Relaxed surfaces of SbNbO5 (Cc)

Miller indices refer to the conventional cell with roughly a = 12.7 Å, b = 4.8 Å, c = 5.5 Å, beta = 104.5°. A slab's termination, or an adsorbate's site, needn't be the most stable one. Unless it was free, the lattice is the bulk crystal's, which may come from another functional.

A (010) slab (10 Nb, 50 O and 10 Sb atoms), relaxed in r2SCAN:
70
Lattice="5.4517 0 0 2.3918 12.5745 0 0 0 28.2606" pbc="T T F"
O 3.998 10.501 6.613
O 1.461 0.799 7.158
Nb 4.145 11.542 7.941
Sb 1.009 1.951 8.601
O 5.823 11.207 8.699
O 1.005 3.799 8.766
O 4.818 1.117 8.947
O 2.983 10.88 9.347
O 2.227 1.056 9.727
O 6.409 8.797 9.666
O 3.94 3.444 9.825
O 5.148 6.283 9.768
Nb 6.808 10.656 10.254
Nb 5.394 4.552 10.407
Sb 3.863 1.632 10.644
Sb 5.091 7.983 10.771
O 6.489 12.324 11.145
O 5.605 2.332 11.341
O 3.316 7.532 11.264
O 4.975 9.94 11.335
O 1.622 4.73 11.372
O 4.411 4.793 12.045
O 2.317 9.9 12.028
O 2.795 2.391 12.143
O 6.127 7.404 12.229
O 3.752 12.538 12.196
Nb 2.751 4.558 12.875
Sb 2.339 8.086 12.911
Nb 4.07 10.864 12.861
Sb 1.095 1.747 13.019
O 2.575 6.246 13.592
O 4.862 1.157 13.716
O 4.031 8.738 13.732
O 1.107 3.622 13.777
O 5.591 11.061 13.86
O 2.866 11.061 14.401
O 2.136 1.157 14.545
O 3.832 3.622 14.484
O 6.757 8.738 14.528
O 5.301 6.246 14.668
Sb 3.821 1.747 15.242
Nb 5.477 4.558 15.386
Sb 5.064 8.086 15.35
Nb 6.796 10.864 15.4
O 3.401 7.404 16.031
O 5.521 2.391 16.118
O 6.478 12.538 16.065
O 1.685 4.793 16.215
O 5.043 9.9 16.232
O 2.879 2.332 16.919
O 4.348 4.73 16.889
O 2.249 9.94 16.926
O 6.042 7.532 16.997
O 3.763 12.324 17.116
Sb 2.365 7.983 17.489
Sb 1.137 1.632 17.616
Nb 2.668 4.552 17.854
Nb 4.082 10.656 18.007
O 1.215 3.444 18.435
O 4.953 1.056 18.534
O 2.422 6.283 18.493
O 3.683 8.797 18.595
O 5.709 10.88 18.914
O 2.092 1.117 19.314
O 3.731 3.799 19.495
O 3.097 11.207 19.562
Sb 3.735 1.951 19.66
Nb 6.87 11.542 20.319
O 4.187 0.799 21.103
O 6.724 10.501 21.647

A (100) slab (4 Nb, 20 O and 4 Sb atoms), relaxed in r2SCAN with the first 12 atoms held:
28
Lattice="4.8159 0 0 0 5.4517 0 0 0 26.1784" pbc="T T F"
O 0.356 0.645 11.243
O 4.46 3.371 11.243
Sb 1.171 2.291 11.791
Sb 3.645 5.017 11.791
O 2.764 1.244 12.501
O 2.052 3.969 12.501
O 0.377 2.321 13.677
O 4.439 5.046 13.677
Nb 3.656 1.383 14.586
Nb 1.16 4.109 14.586
O 2.103 0.19 14.851
O 2.713 2.915 14.851
O 2.28 1.179 7.409
O 2.536 3.905 7.409
O 4.671 1.441 8.198
O 0.145 4.166 8.198
Nb 1.339 2.621 8.26
Nb 3.477 5.347 8.26
O 1.937 2.526 10.024
O 2.879 5.252 10.024
O 4.323 0.996 16.287
O 0.493 3.722 16.287
O 2.087 1.902 17.93
O 2.729 4.627 17.93
Sb 3.715 0.859 18.133
Sb 1.101 3.585 18.133
O 4.527 2.459 18.928
O 0.289 5.184 18.928

A (11-1) slab (6 Nb, 30 O and 6 Sb atoms), relaxed in r2SCAN with the first 16 atoms held:
42
Lattice="6.9042 0 0 2.8877 6.6765 0 0 0 26.0724" pbc="T T F"
O 3.325 2.253 10.971
O 7.321 2.157 11.52
O 5.178 0.099 11.783
O 5.361 6.559 12.232
O 3.239 4.812 12.459
Sb 3.743 1.316 12.589
Sb 5.21 4.693 12.639
O 5.178 2.7 12.998
O 7.198 4.381 13.013
Nb 8.77 5.575 13.426
O 2.297 2.295 13.53
Nb 7.357 2.288 13.492
O 6.93 0.541 13.764
O 4.325 0.33 14.259
O 5.005 5.001 14.552
O 9.001 4.905 15.101
O 4.631 6.066 7.317
O 6.456 3.853 8.343
O 3.744 3.539 8.377
O 1.646 1.903 8.836
Sb 4.985 5.079 8.792
Sb 3.573 1.829 9.136
O 6.646 6.548 9.214
O 5.593 1.493 9.349
Nb 7.171 2.789 9.703
O 3.479 6.096 9.853
Nb 8.596 6.204 10.012
O 8.23 4.432 10.145
O 5.482 4.272 10.67
O 6.894 2.907 15.318
O 4.108 2.652 15.875
Sb 3.924 0.782 16.139
Sb 5.476 4.048 16.157
O 2.093 1.051 16.575
O 6.824 5.536 16.637
O 5.801 0.48 16.97
Nb 9.094 5.173 16.956
O 4.005 5.095 17.081
Nb 7.484 1.946 17.578
O 5.98 3.144 17.788
O 1.687 3.645 17.793
O 0.678 1.192 19.094

A (111) slab (8 Nb, 40 O and 8 Sb atoms), relaxed in r2SCAN with the first 24 atoms held:
56
Lattice="6.9042 0 0 -0.4716 7.2589 0 0 0 27.3246" pbc="T T F"
O 5.968 6.057 11.213
Nb 1.242 5.502 11.54
O 3.087 5.466 11.526
Nb 1.447 1.93 11.6
O 1.678 0.168 11.989
O 4.587 0.725 11.984
O 2.82 2.76 12.511
Sb 4.792 2.563 12.599
Sb 4.533 6.235 12.645
O -0.124 2.143 12.846
O 0.815 4.95 13.219
O 5.115 4.427 13.347
O 5.967 6.832 13.977
O 3.263 6.354 14.118
O 4.76 1.885 14.507
Nb 0.034 1.329 14.834
O 1.879 1.293 14.82
Nb -0.233 5.016 14.894
O -0.002 3.254 15.283
O 2.907 3.811 15.278
O 1.141 5.846 15.805
Sb 3.325 2.062 15.939
Sb 3.112 5.649 15.893
O 5.1 5.229 16.14
O 2.728 1.081 7.176
O 2.528 4.86 7.622
O 0.143 7.047 7.707
Nb 2.611 2.673 8.147
O 0.697 2.932 8.072
Nb 2.224 6.575 8.158
O 4.547 2.732 8.256
O 5.804 4.941 8.683
O 3.984 6.965 8.874
Sb 6.125 3.155 9.331
Sb 5.912 6.76 9.272
O 1.203 6.27 9.715
O 2.434 1.951 9.856
O 6.674 1.315 10.053
O 0.686 3.738 10.732
O 4.908 3.301 10.849
O 6.463 0.808 16.538
O 3.82 0.229 16.71
O 4.717 2.648 17.302
O 2.003 2.127 17.415
O 3.062 4.929 17.817
O 0.191 4.368 18.172
Nb 5.172 4.382 18.248
Nb 5.438 0.838 18.256
O 5.172 6.334 18.603
Sb 2.002 1.408 19.168
O 0.019 1.474 19.225
Sb 1.704 4.844 19.184
O 3.908 1.136 19.407
O 1.321 6.692 19.646
O 4.748 3.958 19.856
O 1.986 3.17 20.13
